Relaxed crystal structures

Ge3Te4 (R-3m), relaxed in r2SCAN+rVV10:
{"group": "R-3m", "cell": {"a": 4.01, "c": 41.085}, "sites": [["Ge", "3a", 0, 0, 0], ["Ge", "6c", 0, 0, 0.2431], ["Te", "6c", 0, 0, 0.1275], ["Te", "6c", 0, 0, 0.3752]]}
